Relaxed structures from a DFT study of Ir(C2H4) adsorbed on Ir(111) precovered with 3.9 CO per nm²

They can include metastable forms and reference structures, such as a clean host or a free molecule. Learned potentials proposed many of the starting structures, and made any amorphous part.

A slab (C6H4Ir97O4), relaxed in rev-vdW-DF2 with the first 64 atoms held:
111
Lattice="10.9144 0 0 -5.4572 9.4522 0 0 0 27.5" pbc="T T F"
Ir 1.364 0.788 6
Ir 4.093 0.788 6
Ir 6.822 0.788 6
Ir 9.55 0.788 6
Ir 0 3.151 6
Ir 2.729 3.151 6
Ir 5.457 3.151 6
Ir 8.186 3.151 6
Ir -1.364 5.514 6
Ir 1.364 5.514 6
Ir 4.093 5.514 6
Ir 6.822 5.514 6
Ir -2.729 7.877 6
Ir 0 7.877 6
Ir 2.729 7.877 6
Ir 5.457 7.877 6
Ir 0 0 8.228
Ir 2.729 0 8.228
Ir 5.457 0 8.228
Ir 8.186 0 8.228
Ir -1.364 2.363 8.228
Ir 1.364 2.363 8.228
Ir 4.093 2.363 8.228
Ir 6.822 2.363 8.228
Ir -2.729 4.726 8.228
Ir 0 4.726 8.228
Ir 2.729 4.726 8.228
Ir 5.457 4.726 8.228
Ir -4.093 7.089 8.228
Ir -1.364 7.089 8.228
Ir 1.364 7.089 8.228
Ir 4.093 7.089 8.228
Ir 0 1.575 10.456
Ir 2.729 1.575 10.456
Ir 5.457 1.575 10.456
Ir 8.186 1.575 10.456
Ir -1.364 3.938 10.456
Ir 1.364 3.938 10.456
Ir 4.093 3.938 10.456
Ir 6.822 3.938 10.456
Ir -2.729 6.301 10.456
Ir 0 6.301 10.456
Ir 2.729 6.301 10.456
Ir 5.457 6.301 10.456
Ir -4.093 8.665 10.456
Ir -1.364 8.665 10.456
Ir 1.364 8.665 10.456
Ir 4.093 8.665 10.456
Ir 1.364 0.788 12.684
Ir 4.093 0.788 12.684
Ir 6.822 0.788 12.684
Ir 9.55 0.788 12.684
Ir 0 3.151 12.684
Ir 2.729 3.151 12.684
Ir 5.457 3.151 12.684
Ir 8.186 3.151 12.684
Ir -1.364 5.514 12.684
Ir 1.364 5.514 12.684
Ir 4.093 5.514 12.684
Ir 6.822 5.514 12.684
Ir -2.729 7.877 12.684
Ir 0 7.877 12.684
Ir 2.729 7.877 12.684
Ir 5.457 7.877 12.684
Ir 0.009 0.015 14.911
Ir 2.747 0.005 14.899
Ir 8.17 0.004 14.932
Ir -1.363 2.363 14.882
Ir 1.388 2.36 14.905
Ir 4.088 2.367 14.928
Ir 6.821 2.364 14.89
Ir -2.718 4.734 14.926
Ir 0.004 4.719 14.913
Ir 2.74 4.711 14.901
Ir 5.461 4.716 14.896
Ir -4.079 7.08 14.9
Ir -1.371 7.085 14.902
Ir 1.365 7.101 14.906
Ir 4.095 7.096 14.889
Ir 0.004 9.445 14.903
Ir 0.068 1.526 17.104
Ir 5.49 1.566 17.066
Ir 8.128 1.552 17.111
Ir -1.336 3.945 17.11
Ir 6.83 3.928 17.058
Ir 1.367 3.958 17.068
Ir 0.017 6.272 17.062
Ir 2.747 6.301 17.061
Ir 5.451 6.316 17.06
Ir -4.091 8.643 17.057
Ir -1.351 8.646 17.058
Ir 4.122 8.651 17.087
Ir 2.742 1.547 17.301
Ir 4.118 3.96 17.301
Ir -2.72 6.293 17.317
Ir 1.369 8.636 17.324
Ir 9.586 2.066 19.033
C 2.694 1.391 19.135
C 4.221 4.108 19.135
C -2.745 6.353 19.153
C 1.36 8.617 19.162
O 2.642 1.293 20.288
O 4.292 4.201 20.287
O -2.76 6.386 20.311
O 1.366 8.616 20.321
C -1.214 3.284 20.766
H -0.297 3.881 20.757
H -2.131 3.867 20.886
C 9.732 1.905 21.13
H -0.236 1.427 21.403
H 8.837 1.421 21.534

A slab (C6H4Ir97O4), relaxed in rev-vdW-DF2 with the first 64 atoms held:
111
Lattice="10.9144 0 0 -5.4572 9.4522 0 0 0 27.5" pbc="T T F"
Ir 1.364 0.788 6
Ir 4.093 0.788 6
Ir 6.822 0.788 6
Ir 9.55 0.788 6
Ir 0 3.151 6
Ir 2.729 3.151 6
Ir 5.457 3.151 6
Ir 8.186 3.151 6
Ir -1.364 5.514 6
Ir 1.364 5.514 6
Ir 4.093 5.514 6
Ir 6.822 5.514 6
Ir -2.729 7.877 6
Ir 0 7.877 6
Ir 2.729 7.877 6
Ir 5.457 7.877 6
Ir 0 0 8.228
Ir 2.729 0 8.228
Ir 5.457 0 8.228
Ir 8.186 0 8.228
Ir -1.364 2.363 8.228
Ir 1.364 2.363 8.228
Ir 4.093 2.363 8.228
Ir 6.822 2.363 8.228
Ir -2.729 4.726 8.228
Ir 0 4.726 8.228
Ir 2.729 4.726 8.228
Ir 5.457 4.726 8.228
Ir -4.093 7.089 8.228
Ir -1.364 7.089 8.228
Ir 1.364 7.089 8.228
Ir 4.093 7.089 8.228
Ir 0 1.575 10.456
Ir 2.729 1.575 10.456
Ir 5.457 1.575 10.456
Ir 8.186 1.575 10.456
Ir -1.364 3.938 10.456
Ir 1.364 3.938 10.456
Ir 4.093 3.938 10.456
Ir 6.822 3.938 10.456
Ir -2.729 6.301 10.456
Ir 0 6.301 10.456
Ir 2.729 6.301 10.456
Ir 5.457 6.301 10.456
Ir -4.093 8.665 10.456
Ir -1.364 8.665 10.456
Ir 1.364 8.665 10.456
Ir 4.093 8.665 10.456
Ir 1.364 0.788 12.684
Ir 4.093 0.788 12.684
Ir 6.822 0.788 12.684
Ir 9.55 0.788 12.684
Ir 0 3.151 12.684
Ir 2.729 3.151 12.684
Ir 5.457 3.151 12.684
Ir 8.186 3.151 12.684
Ir -1.364 5.514 12.684
Ir 1.364 5.514 12.684
Ir 4.093 5.514 12.684
Ir 6.822 5.514 12.684
Ir -2.729 7.877 12.684
Ir 0 7.877 12.684
Ir 2.729 7.877 12.684
Ir 5.457 7.877 12.684
Ir 2.743 0.008 14.93
Ir 8.194 0.003 14.925
Ir 10.898 0.005 14.933
Ir 9.542 2.341 14.906
Ir 1.368 2.353 14.889
Ir 4.101 2.368 14.903
Ir 6.825 2.35 14.896
Ir -2.719 4.722 14.887
Ir 0.015 4.713 14.912
Ir 2.742 4.708 14.928
Ir 5.447 4.718 14.897
Ir -4.09 7.104 14.887
Ir -1.357 7.11 14.906
Ir 1.374 7.095 14.886
Ir 4.097 7.094 14.898
Ir 0.001 9.446 14.906
Ir -0.054 1.542 17.091
Ir 2.804 1.542 17.11
Ir 5.462 1.563 17.055
Ir -1.361 3.964 17.055
Ir 1.358 3.962 17.126
Ir 6.854 3.956 17.055
Ir -2.729 6.285 17.062
Ir 0.021 6.275 17.072
Ir 2.707 6.293 17.065
Ir 5.501 6.293 17.051
Ir -4.07 8.649 17.091
Ir 1.37 8.633 17.063
Ir 8.168 1.594 17.307
Ir 4.125 3.956 17.293
Ir -1.338 8.623 17.331
Ir 4.112 8.606 17.312
Ir 1.301 2.04 19.028
C 8.086 1.738 19.141
C 4.254 3.98 19.128
C 4.182 8.448 19.144
C -1.335 8.622 19.169
O 8.058 1.835 20.295
O 4.342 3.996 20.284
O 4.233 8.353 20.297
O -1.34 8.627 20.327
H 0.009 3.732 20.686
C 0.982 3.235 20.754
H 1.825 3.907 20.931
C 1.064 1.857 21.113
H 0.159 1.286 21.345
H 1.984 1.462 21.558

A slab (C6H4Ir97O4), relaxed in rev-vdW-DF2 with the first 64 atoms held:
111
Lattice="10.9144 0 0 -5.4572 9.4522 0 0 0 27.5" pbc="T T F"
Ir 1.364 0.788 6
Ir 4.093 0.788 6
Ir 6.822 0.788 6
Ir 9.55 0.788 6
Ir 0 3.151 6
Ir 2.729 3.151 6
Ir 5.457 3.151 6
Ir 8.186 3.151 6
Ir -1.364 5.514 6
Ir 1.364 5.514 6
Ir 4.093 5.514 6
Ir 6.822 5.514 6
Ir -2.729 7.877 6
Ir 0 7.877 6
Ir 2.729 7.877 6
Ir 5.457 7.877 6
Ir 0 0 8.228
Ir 2.729 0 8.228
Ir 5.457 0 8.228
Ir 8.186 0 8.228
Ir -1.364 2.363 8.228
Ir 1.364 2.363 8.228
Ir 4.093 2.363 8.228
Ir 6.822 2.363 8.228
Ir -2.729 4.726 8.228
Ir 0 4.726 8.228
Ir 2.729 4.726 8.228
Ir 5.457 4.726 8.228
Ir -4.093 7.089 8.228
Ir -1.364 7.089 8.228
Ir 1.364 7.089 8.228
Ir 4.093 7.089 8.228
Ir 0 1.575 10.456
Ir 2.729 1.575 10.456
Ir 5.457 1.575 10.456
Ir 8.186 1.575 10.456
Ir -1.364 3.938 10.456
Ir 1.364 3.938 10.456
Ir 4.093 3.938 10.456
Ir 6.822 3.938 10.456
Ir -2.729 6.301 10.456
Ir 0 6.301 10.456
Ir 2.729 6.301 10.456
Ir 5.457 6.301 10.456
Ir -4.093 8.665 10.456
Ir -1.364 8.665 10.456
Ir 1.364 8.665 10.456
Ir 4.093 8.665 10.456
Ir 1.364 0.788 12.684
Ir 4.093 0.788 12.684
Ir 6.822 0.788 12.684
Ir 9.55 0.788 12.684
Ir 0 3.151 12.684
Ir 2.729 3.151 12.684
Ir 5.457 3.151 12.684
Ir 8.186 3.151 12.684
Ir -1.364 5.514 12.684
Ir 1.364 5.514 12.684
Ir 4.093 5.514 12.684
Ir 6.822 5.514 12.684
Ir -2.729 7.877 12.684
Ir 0 7.877 12.684
Ir 2.729 7.877 12.684
Ir 5.457 7.877 12.684
Ir 5.46 0.011 14.911
Ir 8.197 0.006 14.904
Ir 1.369 2.355 14.886
Ir 4.098 2.375 14.911
Ir 6.843 2.367 14.925
Ir 9.544 2.351 14.901
Ir -2.727 4.73 14.899
Ir 0 4.729 14.88
Ir 2.736 4.747 14.901
Ir 5.466 4.735 14.89
Ir -4.086 7.084 14.947
Ir -1.378 7.083 14.904
Ir 1.377 7.089 14.903
Ir 4.099 7.076 14.921
Ir -2.741 9.429 14.903
Ir 5.459 9.434 14.896
Ir -1.332 3.926 17.05
Ir 0.035 1.588 17.056
Ir 2.728 1.56 17.057
Ir 5.453 1.562 17.14
Ir 1.358 3.923 17.054
Ir 4.016 3.899 17.114
Ir 6.9 3.893 17.116
Ir 0.016 6.287 17.06
Ir 5.46 6.261 17.092
Ir 4.106 8.642 17.057
Ir -1.331 8.676 17.065
Ir 1.348 8.67 17.059
Ir 8.231 1.531 17.316
Ir -2.69 6.278 17.299
Ir 2.721 6.303 17.302
Ir -4.095 8.675 17.315
C 8.356 1.468 19.148
Ir 5.423 3.633 19.06
C -2.588 6.134 19.132
C 2.706 6.348 19.141
C -4.193 8.818 19.148
O 8.45 1.422 20.302
O -2.524 6.034 20.284
O 2.693 6.372 20.299
O -4.257 8.908 20.301
H 4.278 2.092 20.938
C 5.241 2.61 20.898
H 6.107 1.972 21.09
C 5.311 4.019 21.13
H 4.409 4.589 21.368
H 6.246 4.469 21.48

A slab (C6H4Ir97O4), relaxed in rev-vdW-DF2 with the first 64 atoms held:
111
Lattice="10.9144 0 0 -5.4572 9.4522 0 0 0 27.5" pbc="T T F"
Ir 1.364 0.788 6
Ir 4.093 0.788 6
Ir 6.822 0.788 6
Ir 9.55 0.788 6
Ir 0 3.151 6
Ir 2.729 3.151 6
Ir 5.457 3.151 6
Ir 8.186 3.151 6
Ir -1.364 5.514 6
Ir 1.364 5.514 6
Ir 4.093 5.514 6
Ir 6.822 5.514 6
Ir -2.729 7.877 6
Ir 0 7.877 6
Ir 2.729 7.877 6
Ir 5.457 7.877 6
Ir 0 0 8.228
Ir 2.729 0 8.228
Ir 5.457 0 8.228
Ir 8.186 0 8.228
Ir -1.364 2.363 8.228
Ir 1.364 2.363 8.228
Ir 4.093 2.363 8.228
Ir 6.822 2.363 8.228
Ir -2.729 4.726 8.228
Ir 0 4.726 8.228
Ir 2.729 4.726 8.228
Ir 5.457 4.726 8.228
Ir -4.093 7.089 8.228
Ir -1.364 7.089 8.228
Ir 1.364 7.089 8.228
Ir 4.093 7.089 8.228
Ir 0 1.575 10.456
Ir 2.729 1.575 10.456
Ir 5.457 1.575 10.456
Ir 8.186 1.575 10.456
Ir -1.364 3.938 10.456
Ir 1.364 3.938 10.456
Ir 4.093 3.938 10.456
Ir 6.822 3.938 10.456
Ir -2.729 6.301 10.456
Ir 0 6.301 10.456
Ir 2.729 6.301 10.456
Ir 5.457 6.301 10.456
Ir -4.093 8.665 10.456
Ir -1.364 8.665 10.456
Ir 1.364 8.665 10.456
Ir 4.093 8.665 10.456
Ir 1.364 0.788 12.684
Ir 4.093 0.788 12.684
Ir 6.822 0.788 12.684
Ir 9.55 0.788 12.684
Ir 0 3.151 12.684
Ir 2.729 3.151 12.684
Ir 5.457 3.151 12.684
Ir 8.186 3.151 12.684
Ir -1.364 5.514 12.684
Ir 1.364 5.514 12.684
Ir 4.093 5.514 12.684
Ir 6.822 5.514 12.684
Ir -2.729 7.877 12.684
Ir 0 7.877 12.684
Ir 2.729 7.877 12.684
Ir 5.457 7.877 12.684
Ir 0 0.003 14.878
Ir 2.744 0.002 14.897
Ir 8.184 0 14.903
Ir -1.354 2.369 14.932
Ir 1.362 2.354 14.905
Ir 4.097 2.365 14.901
Ir 6.827 2.351 14.884
Ir -2.718 4.722 14.905
Ir -0.006 4.727 14.909
Ir 2.739 4.723 14.906
Ir 5.448 4.723 14.909
Ir -4.08 7.095 14.91
Ir -1.346 7.101 14.908
Ir 1.36 7.098 14.911
Ir 4.087 7.1 14.906
Ir 0.001 9.44 14.924
Ir 0.026 1.575 17.109
Ir 2.728 1.588 17.062
Ir 5.48 1.587 17.063
Ir 8.17 1.588 17.067
Ir 1.376 3.916 17.065
Ir 6.83 3.923 17.069
Ir -2.727 6.278 17.062
Ir 0.021 6.275 17.069
Ir 2.737 6.276 17.067
Ir 5.471 6.3 17.079
Ir -4.029 8.61 17.1
Ir 4.059 8.618 17.104
Ir -1.355 3.926 17.322
Ir 4.109 3.93 17.322
Ir -1.368 8.655 17.306
Ir 1.394 8.653 17.305
Ir 5.477 9.153 19.035
C -1.528 8.688 19.14
C 1.563 8.667 19.138
C 4.103 3.917 19.16
C -1.375 4.008 19.157
O 4.098 3.91 20.317
O -1.388 4.056 20.314
O -1.655 8.719 20.291
O 1.698 8.683 20.288
C 0.022 0.935 20.761
H 0.928 1.547 20.794
H 10.004 1.502 20.829
C 5.514 9.013 21.138
H 4.606 8.52 21.498
H -4.462 8.553 21.462

A slab (C6H4Ir97O4), relaxed in rev-vdW-DF2 with the first 64 atoms held:
111
Lattice="10.9144 0 0 -5.4572 9.4522 0 0 0 27.5" pbc="T T F"
Ir 1.364 0.788 6
Ir 4.093 0.788 6
Ir 6.822 0.788 6
Ir 9.55 0.788 6
Ir 0 3.151 6
Ir 2.729 3.151 6
Ir 5.457 3.151 6
Ir 8.186 3.151 6
Ir -1.364 5.514 6
Ir 1.364 5.514 6
Ir 4.093 5.514 6
Ir 6.822 5.514 6
Ir -2.729 7.877 6
Ir 0 7.877 6
Ir 2.729 7.877 6
Ir 5.457 7.877 6
Ir 0 0 8.228
Ir 2.729 0 8.228
Ir 5.457 0 8.228
Ir 8.186 0 8.228
Ir -1.364 2.363 8.228
Ir 1.364 2.363 8.228
Ir 4.093 2.363 8.228
Ir 6.822 2.363 8.228
Ir -2.729 4.726 8.228
Ir 0 4.726 8.228
Ir 2.729 4.726 8.228
Ir 5.457 4.726 8.228
Ir -4.093 7.089 8.228
Ir -1.364 7.089 8.228
Ir 1.364 7.089 8.228
Ir 4.093 7.089 8.228
Ir 0 1.575 10.456
Ir 2.729 1.575 10.456
Ir 5.457 1.575 10.456
Ir 8.186 1.575 10.456
Ir -1.364 3.938 10.456
Ir 1.364 3.938 10.456
Ir 4.093 3.938 10.456
Ir 6.822 3.938 10.456
Ir -2.729 6.301 10.456
Ir 0 6.301 10.456
Ir 2.729 6.301 10.456
Ir 5.457 6.301 10.456
Ir -4.093 8.665 10.456
Ir -1.364 8.665 10.456
Ir 1.364 8.665 10.456
Ir 4.093 8.665 10.456
Ir 1.364 0.788 12.684
Ir 4.093 0.788 12.684
Ir 6.822 0.788 12.684
Ir 9.55 0.788 12.684
Ir 0 3.151 12.684
Ir 2.729 3.151 12.684
Ir 5.457 3.151 12.684
Ir 8.186 3.151 12.684
Ir -1.364 5.514 12.684
Ir 1.364 5.514 12.684
Ir 4.093 5.514 12.684
Ir 6.822 5.514 12.684
Ir -2.729 7.877 12.684
Ir 0 7.877 12.684
Ir 2.729 7.877 12.684
Ir 5.457 7.877 12.684
Ir -0.003 0.005 14.889
Ir 5.468 0.004 14.889
Ir 8.19 0.011 14.901
Ir 1.364 2.36 14.9
Ir 4.099 2.359 14.907
Ir 6.842 2.372 14.92
Ir 9.54 2.371 14.924
Ir -0.008 4.717 14.902
Ir 2.732 4.739 14.901
Ir 5.469 4.721 14.897
Ir 8.188 4.709 14.933
Ir -4.089 7.092 14.914
Ir -1.358 7.09 14.908
Ir 1.383 7.079 14.902
Ir 4.084 7.077 14.9
Ir -2.725 9.451 14.888
Ir 0.028 1.559 17.065
Ir 2.738 1.616 17.103
Ir 5.45 1.566 17.06
Ir 1.392 3.918 17.055
Ir 4.09 3.912 17.059
Ir -2.72 6.324 17.076
Ir 0.016 6.295 17.059
Ir 5.463 6.305 17.058
Ir -4.157 8.624 17.121
Ir -1.265 8.612 17.127
Ir 4.117 8.65 17.053
Ir 1.365 8.657 17.057
Ir 8.199 1.528 17.294
Ir -1.318 3.95 17.3
Ir 6.793 3.957 17.315
Ir 2.738 6.293 17.317
Ir -2.708 9.25 19.009
C 8.199 1.292 19.123
C -1.107 4.052 19.128
C 6.591 4.054 19.142
C 2.748 6.281 19.157
O 8.2 1.14 20.271
O -0.968 4.116 20.276
O 6.458 4.115 20.291
O 2.754 6.271 20.314
H 3.681 1.741 20.646
C 2.763 1.145 20.652
H 1.841 1.735 20.664
C -2.686 9.254 21.125
H -3.603 8.799 21.512
H -1.758 8.804 21.493

A slab (C4Ir96O4), relaxed in rev-vdW-DF2 with the first 64 atoms held:
104
Lattice="10.9144 0 0 -5.4572 9.4522 0 0 0 27.5" pbc="T T F"
Ir 1.364 0.788 6
Ir 4.093 0.788 6
Ir 6.822 0.788 6
Ir 9.55 0.788 6
Ir 0 3.151 6
Ir 2.729 3.151 6
Ir 5.457 3.151 6
Ir 8.186 3.151 6
Ir -1.364 5.514 6
Ir 1.364 5.514 6
Ir 4.093 5.514 6
Ir 6.822 5.514 6
Ir -2.729 7.877 6
Ir 0 7.877 6
Ir 2.729 7.877 6
Ir 5.457 7.877 6
Ir 0 0 8.228
Ir 2.729 0 8.228
Ir 5.457 0 8.228
Ir 8.186 0 8.228
Ir -1.364 2.363 8.228
Ir 1.364 2.363 8.228
Ir 4.093 2.363 8.228
Ir 6.822 2.363 8.228
Ir -2.729 4.726 8.228
Ir 0 4.726 8.228
Ir 2.729 4.726 8.228
Ir 5.457 4.726 8.228
Ir -4.093 7.089 8.228
Ir -1.364 7.089 8.228
Ir 1.364 7.089 8.228
Ir 4.093 7.089 8.228
Ir 0 1.575 10.456
Ir 2.729 1.575 10.456
Ir 5.457 1.575 10.456
Ir 8.186 1.575 10.456
Ir -1.364 3.938 10.456
Ir 1.364 3.938 10.456
Ir 4.093 3.938 10.456
Ir 6.822 3.938 10.456
Ir -2.729 6.301 10.456
Ir 0 6.301 10.456
Ir 2.729 6.301 10.456
Ir 5.457 6.301 10.456
Ir -4.093 8.665 10.456
Ir -1.364 8.665 10.456
Ir 1.364 8.665 10.456
Ir 4.093 8.665 10.456
Ir 1.364 0.788 12.684
Ir 4.093 0.788 12.684
Ir 6.822 0.788 12.684
Ir 9.55 0.788 12.684
Ir 0 3.151 12.684
Ir 2.729 3.151 12.684
Ir 5.457 3.151 12.684
Ir 8.186 3.151 12.684
Ir -1.364 5.514 12.684
Ir 1.364 5.514 12.684
Ir 4.093 5.514 12.684
Ir 6.822 5.514 12.684
Ir -2.729 7.877 12.684
Ir 0 7.877 12.684
Ir 2.729 7.877 12.684
Ir 5.457 7.877 12.684
Ir -0.001 0.004 14.898
Ir 2.749 0 14.901
Ir -1.363 2.376 14.908
Ir 1.373 2.365 14.887
Ir 4.103 2.366 14.911
Ir 6.823 2.352 14.888
Ir -2.714 4.721 14.91
Ir -0.005 4.729 14.916
Ir 2.737 4.721 14.909
Ir 5.45 4.712 14.909
Ir -4.081 7.077 14.892
Ir -1.348 7.102 14.911
Ir 1.361 7.099 14.914
Ir 4.088 7.08 14.883
Ir 0.002 9.439 14.93
Ir 2.721 9.447 14.903
Ir 0.021 1.55 17.067
Ir 2.711 1.58 17.064
Ir 5.485 1.583 17.067
Ir 8.192 1.576 17.066
Ir 1.379 3.922 17.064
Ir 6.837 3.925 17.069
Ir -2.743 6.296 17.062
Ir 0.018 6.284 17.069
Ir 2.752 6.292 17.066
Ir 5.468 6.312 17.065
Ir -4.107 8.653 17.062
Ir 4.134 8.654 17.061
Ir -1.351 3.926 17.309
Ir 4.11 3.929 17.314
Ir -1.386 8.655 17.3
Ir 1.412 8.654 17.303
C -1.551 8.668 19.139
C 1.581 8.659 19.14
C -1.343 3.927 19.153
C 4.111 3.928 19.157
O -1.337 3.926 20.309
O 4.114 3.925 20.312
O -1.657 8.677 20.29
O 1.692 8.664 20.29
